Relaxed structures from a DFT study of HfCl4 adsorbed on bare monoclinic WO3(001)

They can include metastable forms and reference structures, such as a clean host or a free molecule. Learned potentials proposed many of the starting structures, and made any amorphous part.

A slab (Cl4HfO96W32), relaxed in r2SCAN+rVV10 with the first 64 atoms held:
133
Lattice="10.4162 0 0 -0.0416 10.4161 0 0 0 37" pbc="T T F"
O 4.424 1.112 5
O 9.318 1.441 5.007
O 9.612 6.32 5
O 4.089 6.649 5.007
W 4.149 1.048 6.661
W 9.277 1.123 6.662
O 8.126 4.812 6.746
O 2.88 4.854 6.699
W 4.048 6.331 6.662
W 9.336 6.256 6.661
O 2.897 10.02 6.746
O 8.067 10.062 6.699
O 2.665 2.281 6.782
O 5.561 5.127 6.781
O 7.852 7.489 6.782
O 0.332 10.335 6.781
O 7.856 2.3 7.171
O 0.109 2.528 7.24
O 5.28 2.561 7.194
O 0.368 5.108 7.168
O 2.628 7.508 7.171
O 5.297 7.737 7.24
O 0.051 7.769 7.194
O 5.555 10.316 7.168
W 1.564 3.659 7.407
W 6.673 3.763 7.408
W 6.751 8.867 7.407
W 1.444 8.971 7.408
O 9.296 0.739 8.964
O 3.805 1.02 8.976
O 4.067 5.947 8.964
O 8.992 6.228 8.976
O 1.916 3.687 9.095
O 6.723 4.072 9.104
O 7.103 8.895 9.095
O 1.494 9.28 9.104
W 4.215 0.994 10.665
W 9.344 1.102 10.664
O 0.459 2.131 10.727
O 5.624 2.179 10.667
O 8.207 2.538 10.728
O 0.05 4.708 10.725
W 9.402 6.202 10.665
W 4.115 6.31 10.664
O 5.646 7.339 10.727
O 0.395 7.387 10.667
O 2.978 7.746 10.728
O 5.237 9.916 10.725
O 3.039 2.491 11.233
O 5.211 4.751 11.222
O 2.626 5.152 11.223
O 8.226 7.699 11.233
O -0.018 9.959 11.222
O 7.813 10.36 11.223
W 1.601 3.622 11.293
W 6.707 3.693 11.293
O 7.883 5.107 11.284
W 6.788 8.83 11.293
W 1.478 8.902 11.293
O 2.654 10.315 11.284
O 4.554 1.029 12.857
O 9.432 1.367 12.868
O 9.741 6.237 12.857
O 4.203 6.575 12.868
O 6.753 3.23 12.969
O 1.218 3.621 12.993
O 1.525 8.458 12.979
O 6.403 8.828 12.988
W 4.145 1.014 14.549
W 9.503 0.932 14.55
O 2.707 2.138 14.583
O 3.088 4.732 14.643
O 8.34 4.663 14.608
O 5.776 5.084 14.55
W 4.294 6.136 14.557
W 9.322 6.214 14.556
O 7.907 7.353 14.601
O 3.107 9.887 14.622
O 8.279 9.93 14.604
O 0.534 10.299 14.588
O 7.964 2.059 15.13
O 0.108 2.479 15.101
O 5.282 2.514 15.104
O 0.492 5.139 15.149
O 2.755 7.299 15.143
O 0.079 7.71 15.109
O 5.329 7.691 15.116
O 5.675 10.371 15.12
W 6.843 3.495 15.159
W 1.537 3.645 15.16
W 1.616 8.71 15.158
W 6.733 8.88 15.179
O 4.471 5.848 16.701
O 8.983 6.183 16.732
O 9.612 0.62 16.773
O 3.815 0.972 16.773
O 6.878 3.878 16.848
O 1.874 3.457 16.864
O 7.092 8.85 16.876
O 1.644 9.137 16.861
W 4.378 6.047 18.424
W 9.337 6.257 18.433
O 0.465 7.287 18.382
O 3.173 7.615 18.416
W 9.573 0.826 18.488
W 4.145 1.033 18.467
O 0.106 4.679 18.502
O 5.655 2.077 18.599
O 8.371 2.35 18.619
O 2.777 5.059 18.635
O 5.727 7.294 18.734
O 5.315 9.967 18.765
O 0.481 2.075 18.963
W 1.559 3.697 19.048
O 5.391 4.641 18.979
O 8.013 5.018 19.047
O 8.303 7.666 18.966
W 1.756 8.631 18.985
O 3.077 2.402 19.091
W 6.969 3.466 19.132
O 0.186 9.852 19.05
O 8.022 10.297 19.081
W 6.759 8.856 19.205
O 2.805 10.187 19.16
O 1.705 7.973 20.593
O 1.529 4.197 20.71
O 6.931 3.187 20.795
O 6.605 8.78 20.879
Cl 3.998 6.202 21.169
Cl 9.783 6.183 21.193
Hf 1.679 6.162 21.987
Cl 1.814 4.543 23.648
Cl 1.605 7.867 23.558

A slab (Cl4HfO96W32), relaxed in r2SCAN+rVV10 with the first 64 atoms held:
133
Lattice="10.4162 0 0 -0.0416 10.4161 0 0 0 37" pbc="T T F"
O 4.424 1.112 5
O 9.318 1.441 5.007
O 9.612 6.32 5
O 4.089 6.649 5.007
W 4.149 1.048 6.661
W 9.277 1.123 6.662
O 8.126 4.812 6.746
O 2.88 4.854 6.699
W 4.048 6.331 6.662
W 9.336 6.256 6.661
O 2.897 10.02 6.746
O 8.067 10.062 6.699
O 2.665 2.281 6.782
O 5.561 5.127 6.781
O 7.852 7.489 6.782
O 0.332 10.335 6.781
O 7.856 2.3 7.171
O 0.109 2.528 7.24
O 5.28 2.561 7.194
O 0.368 5.108 7.168
O 2.628 7.508 7.171
O 5.297 7.737 7.24
O 0.051 7.769 7.194
O 5.555 10.316 7.168
W 1.564 3.659 7.407
W 6.673 3.763 7.408
W 6.751 8.867 7.407
W 1.444 8.971 7.408
O 9.296 0.739 8.964
O 3.805 1.02 8.976
O 4.067 5.947 8.964
O 8.992 6.228 8.976
O 1.916 3.687 9.095
O 6.723 4.072 9.104
O 7.103 8.895 9.095
O 1.494 9.28 9.104
W 4.215 0.994 10.665
W 9.344 1.102 10.664
O 0.459 2.131 10.727
O 5.624 2.179 10.667
O 8.207 2.538 10.728
O 0.05 4.708 10.725
W 9.402 6.202 10.665
W 4.115 6.31 10.664
O 5.646 7.339 10.727
O 0.395 7.387 10.667
O 2.978 7.746 10.728
O 5.237 9.916 10.725
O 3.039 2.491 11.233
O 5.211 4.751 11.222
O 2.626 5.152 11.223
O 8.226 7.699 11.233
O -0.018 9.959 11.222
O 7.813 10.36 11.223
W 1.601 3.622 11.293
W 6.707 3.693 11.293
O 7.883 5.107 11.284
W 6.788 8.83 11.293
W 1.478 8.902 11.293
O 2.654 10.315 11.284
O 4.554 1.029 12.857
O 9.432 1.367 12.868
O 9.741 6.237 12.857
O 4.203 6.575 12.868
O 6.738 3.253 12.981
O 1.21 3.581 12.987
O 1.506 8.456 12.975
O 6.395 8.799 12.989
O 3.074 4.708 14.547
W 4.232 6.129 14.549
W 9.477 0.923 14.557
W 4.159 0.968 14.559
O 2.734 2.12 14.642
O 8.327 4.667 14.597
O 5.745 5.091 14.61
W 9.348 6.188 14.551
O 7.911 7.329 14.605
O 3.103 9.866 14.595
O 8.263 9.931 14.577
O 0.524 10.3 14.601
O 7.967 2.097 15.124
O 5.304 2.496 15.126
O 0.505 5.133 15.087
O 2.728 7.287 15.111
O 0.059 7.709 15.125
O 5.69 10.332 15.115
O 0.135 2.454 15.171
W 6.818 3.514 15.153
W 1.55 3.621 15.18
O 5.309 7.657 15.162
W 1.588 8.72 15.17
W 6.733 8.814 15.167
O 9.51 0.587 16.747
O 4.208 5.769 16.721
O 9.079 6.089 16.732
O 3.876 0.879 16.76
O 1.939 3.63 16.871
O 6.868 3.935 16.863
O 7.146 8.734 16.852
O 1.651 9.124 16.858
W 4.279 0.936 18.447
O 5.714 2.081 18.424
W 4.197 6.111 18.415
W 9.466 6.167 18.415
W 9.455 0.914 18.451
O 8.323 2.389 18.466
O 0.471 7.304 18.506
O 3.104 7.575 18.579
O 5.353 9.848 18.603
O 0.507 2.06 18.679
O 5.688 7.197 18.717
O 0.175 4.717 18.759
O 7.959 10.217 18.939
O 3.147 2.364 18.998
W 6.872 3.583 18.985
O 5.365 4.666 19.025
O 2.825 5.039 19.108
O 8.052 4.988 19.102
O 8.341 7.529 19.061
W 6.824 8.717 19.134
W 1.637 8.794 19.15
O 0.132 9.904 19.054
O 2.83 10.206 19.136
W 1.656 3.51 19.202
O 6.891 3.036 20.652
O 1.625 8.372 20.784
O 6.604 8.768 20.807
O 1.441 3.442 20.87
Cl 4.841 0.979 21.3
Cl 9.225 1.275 21.309
Hf 6.997 1.589 22.222
Cl 6.881 3.31 23.739
Cl 7.09 10.22 23.697

A slab (Cl4HfO96W32), relaxed in r2SCAN+rVV10 with the first 64 atoms held:
133
Lattice="10.4162 0 0 -0.0416 10.4161 0 0 0 37" pbc="T T F"
O 4.424 1.112 5
O 9.318 1.441 5.007
O 9.612 6.32 5
O 4.089 6.649 5.007
W 4.149 1.048 6.661
W 9.277 1.123 6.662
O 8.126 4.812 6.746
O 2.88 4.854 6.699
W 4.048 6.331 6.662
W 9.336 6.256 6.661
O 2.897 10.02 6.746
O 8.067 10.062 6.699
O 2.665 2.281 6.782
O 5.561 5.127 6.781
O 7.852 7.489 6.782
O 0.332 10.335 6.781
O 7.856 2.3 7.171
O 0.109 2.528 7.24
O 5.28 2.561 7.194
O 0.368 5.108 7.168
O 2.628 7.508 7.171
O 5.297 7.737 7.24
O 0.051 7.769 7.194
O 5.555 10.316 7.168
W 1.564 3.659 7.407
W 6.673 3.763 7.408
W 6.751 8.867 7.407
W 1.444 8.971 7.408
O 9.296 0.739 8.964
O 3.805 1.02 8.976
O 4.067 5.947 8.964
O 8.992 6.228 8.976
O 1.916 3.687 9.095
O 6.723 4.072 9.104
O 7.103 8.895 9.095
O 1.494 9.28 9.104
W 4.215 0.994 10.665
W 9.344 1.102 10.664
O 0.459 2.131 10.727
O 5.624 2.179 10.667
O 8.207 2.538 10.728
O 0.05 4.708 10.725
W 9.402 6.202 10.665
W 4.115 6.31 10.664
O 5.646 7.339 10.727
O 0.395 7.387 10.667
O 2.978 7.746 10.728
O 5.237 9.916 10.725
O 3.039 2.491 11.233
O 5.211 4.751 11.222
O 2.626 5.152 11.223
O 8.226 7.699 11.233
O -0.018 9.959 11.222
O 7.813 10.36 11.223
W 1.601 3.622 11.293
W 6.707 3.693 11.293
O 7.883 5.107 11.284
W 6.788 8.83 11.293
W 1.478 8.902 11.293
O 2.654 10.315 11.284
O 4.554 1.029 12.857
O 9.432 1.367 12.868
O 9.741 6.237 12.857
O 4.203 6.575 12.868
O 6.737 3.253 12.982
O 1.211 3.583 12.987
O 1.507 8.454 12.974
O 6.396 8.8 12.988
O 3.074 4.709 14.55
W 4.234 6.129 14.549
W 9.482 0.922 14.556
W 4.16 0.966 14.559
O 2.737 2.121 14.644
O 8.327 4.668 14.595
O 5.745 5.09 14.612
W 9.349 6.187 14.551
O 7.912 7.332 14.603
O 3.104 9.865 14.591
O 8.265 9.932 14.585
O 0.527 10.299 14.597
O 7.971 2.097 15.121
O 5.306 2.493 15.131
O 0.503 5.133 15.091
O 2.73 7.286 15.115
O 0.06 7.709 15.125
O 5.691 10.331 15.115
O 0.138 2.454 15.167
W 6.82 3.511 15.152
W 1.553 3.622 15.181
O 5.307 7.656 15.157
W 1.59 8.718 15.169
W 6.734 8.812 15.167
O 9.521 0.599 16.745
O 4.213 5.766 16.73
O 9.068 6.102 16.729
O 3.871 0.872 16.758
O 1.94 3.63 16.873
O 6.879 3.933 16.861
O 7.13 8.724 16.855
O 1.651 9.126 16.856
W 9.405 0.943 18.442
W 4.138 6.133 18.417
W 9.408 6.211 18.42
W 4.22 0.978 18.454
O 7.96 2.088 18.457
O 5.359 2.422 18.471
O 0.159 2.396 18.637
O 2.741 7.3 18.565
O 0.114 7.644 18.553
O 5.631 10.193 18.597
O 5.347 7.524 18.695
O 0.425 5.053 18.753
O 2.788 2.091 19.008
W 6.833 3.618 18.988
O 8.324 4.698 19.047
O 5.629 5.01 19.049
O 8.261 9.913 18.966
O 3.076 4.773 19.149
O 7.993 7.241 19.088
W 6.784 8.76 19.14
O 3.099 9.921 19.089
O 0.409 10.263 19.077
W 1.588 3.55 19.203
W 1.596 8.833 19.152
O 6.799 3.094 20.662
O 1.541 8.434 20.791
O 6.55 8.867 20.809
O 1.333 3.505 20.866
Cl 4.711 1.075 21.305
Cl 9.082 1.274 21.319
Hf 6.872 1.65 22.24
Cl 6.789 3.388 23.742
Cl 6.917 10.296 23.737

A slab (Cl4HfO96W32), relaxed in r2SCAN+rVV10 with the first 64 atoms held:
133
Lattice="10.4162 0 0 -0.0416 10.4161 0 0 0 37" pbc="T T F"
O 4.424 1.112 5
O 9.318 1.441 5.007
O 9.612 6.32 5
O 4.089 6.649 5.007
W 4.149 1.048 6.661
W 9.277 1.123 6.662
O 8.126 4.812 6.746
O 2.88 4.854 6.699
W 4.048 6.331 6.662
W 9.336 6.256 6.661
O 2.897 10.02 6.746
O 8.067 10.062 6.699
O 2.665 2.281 6.782
O 5.561 5.127 6.781
O 7.852 7.489 6.782
O 0.332 10.335 6.781
O 7.856 2.3 7.171
O 0.109 2.528 7.24
O 5.28 2.561 7.194
O 0.368 5.108 7.168
O 2.628 7.508 7.171
O 5.297 7.737 7.24
O 0.051 7.769 7.194
O 5.555 10.316 7.168
W 1.564 3.659 7.407
W 6.673 3.763 7.408
W 6.751 8.867 7.407
W 1.444 8.971 7.408
O 9.296 0.739 8.964
O 3.805 1.02 8.976
O 4.067 5.947 8.964
O 8.992 6.228 8.976
O 1.916 3.687 9.095
O 6.723 4.072 9.104
O 7.103 8.895 9.095
O 1.494 9.28 9.104
W 4.215 0.994 10.665
W 9.344 1.102 10.664
O 0.459 2.131 10.727
O 5.624 2.179 10.667
O 8.207 2.538 10.728
O 0.05 4.708 10.725
W 9.402 6.202 10.665
W 4.115 6.31 10.664
O 5.646 7.339 10.727
O 0.395 7.387 10.667
O 2.978 7.746 10.728
O 5.237 9.916 10.725
O 3.039 2.491 11.233
O 5.211 4.751 11.222
O 2.626 5.152 11.223
O 8.226 7.699 11.233
O -0.018 9.959 11.222
O 7.813 10.36 11.223
W 1.601 3.622 11.293
W 6.707 3.693 11.293
O 7.883 5.107 11.284
W 6.788 8.83 11.293
W 1.478 8.902 11.293
O 2.654 10.315 11.284
O 4.554 1.029 12.857
O 9.432 1.367 12.868
O 9.741 6.237 12.857
O 4.203 6.575 12.868
O 6.723 3.24 12.981
O 1.202 3.588 12.986
O 1.486 8.441 12.97
O 6.402 8.793 12.988
W 4.14 0.936 14.544
O 3.072 4.717 14.524
W 4.236 6.136 14.549
O 3.087 9.845 14.546
W 9.481 0.92 14.564
O 2.733 2.114 14.597
O 8.322 4.652 14.563
O 5.739 5.082 14.594
W 9.344 6.161 14.558
O 8.261 9.929 14.571
O 0.519 10.283 14.595
O 7.92 7.323 14.652
O 7.964 2.095 15.109
W 6.801 3.498 15.123
O 0.494 5.114 15.121
O 2.724 7.286 15.093
O 5.679 10.333 15.096
O 0.154 2.441 15.179
O 5.294 2.48 15.159
W 1.57 3.613 15.158
O 0.05 7.681 15.157
O 5.319 7.66 15.152
W 1.566 8.7 15.165
W 6.741 8.823 15.176
O 9.491 0.586 16.743
O 3.77 0.787 16.702
O 4.21 5.835 16.706
O 2.067 3.598 16.824
O 6.9 3.979 16.824
O 9.009 6.008 16.813
O 1.647 9.107 16.849
O 7.102 8.811 16.871
O 7.952 2.134 18.327
W 4.075 0.834 18.401
W 9.441 1.034 18.439
O 0.281 2.379 18.426
O 5.276 2.412 18.409
W 4.185 6.205 18.397
O 0.481 4.998 18.539
W 9.336 6.117 18.518
O 2.708 7.271 18.598
O 0.071 7.588 18.553
O 5.314 7.628 18.659
O 5.595 10.296 18.72
W 6.655 3.493 18.848
O 5.672 5.061 18.928
O 7.926 7.267 19.003
O 8.247 9.992 19.039
O 2.851 2.057 19.061
W 1.655 3.623 19.083
O 3.148 4.774 19.125
W 1.466 8.74 19.145
O 3.057 9.847 19.053
O 0.384 10.232 19.053
O 8.344 4.609 19.232
W 6.827 8.824 19.182
O 6.754 3.138 20.578
O 1.271 3.586 20.725
O 1.467 8.422 20.799
O 6.567 8.82 20.845
Cl 9.289 1.781 20.96
Cl 9.899 6.081 21.164
Hf 8.355 4.201 21.48
Cl 6.623 5.667 22.05
Cl 9.012 3.697 23.64
